Relaxed surfaces of Sc2O3 (C2/m)

Miller indices refer to the conventional cell with roughly a = 13.2 Å, b = 3.2 Å, c = 8.0 Å, beta = 100.4°. A slab's termination, or an adsorbate's site, needn't be the most stable one. Unless it was free, the lattice is the bulk crystal's, which may come from another functional.

A (20-1) slab (18 O and 12 Sc atoms), relaxed in r2SCAN:
30
Lattice="3.1921 0 0 1.596 9.396 0 0 0 24.952" pbc="T T F"
O 3.192 7.429 7.533
O 3.192 1.159 7.554
Sc 1.596 8.486 8.18
Sc 1.596 2.073 8.359
O 1.596 4.315 8.351
Sc 3.192 5.601 8.612
O 1.596 0.098 9.632
O 1.596 6.923 9.626
O 3.192 2.585 9.903
O 3.192 5.102 10.748
Sc 1.596 3.765 10.937
Sc 3.192 0.825 10.994
Sc 3.192 7.231 11.082
O 1.596 8.379 11.848
O 1.596 1.707 11.969
O 1.596 4.059 12.983
O 3.192 6.783 13.104
Sc 1.596 7.931 13.87
Sc 1.596 2 14.015
Sc 3.192 4.941 13.958
O 3.192 0.664 14.204
O 3.192 3.181 15.05
O 1.596 5.668 15.32
O 3.192 8.238 15.326
Sc 3.192 0.165 16.34
O 1.596 1.45 16.601
Sc 1.596 3.692 16.593
Sc 3.192 6.676 16.772
O 3.192 4.607 17.398
O 1.596 7.733 17.419
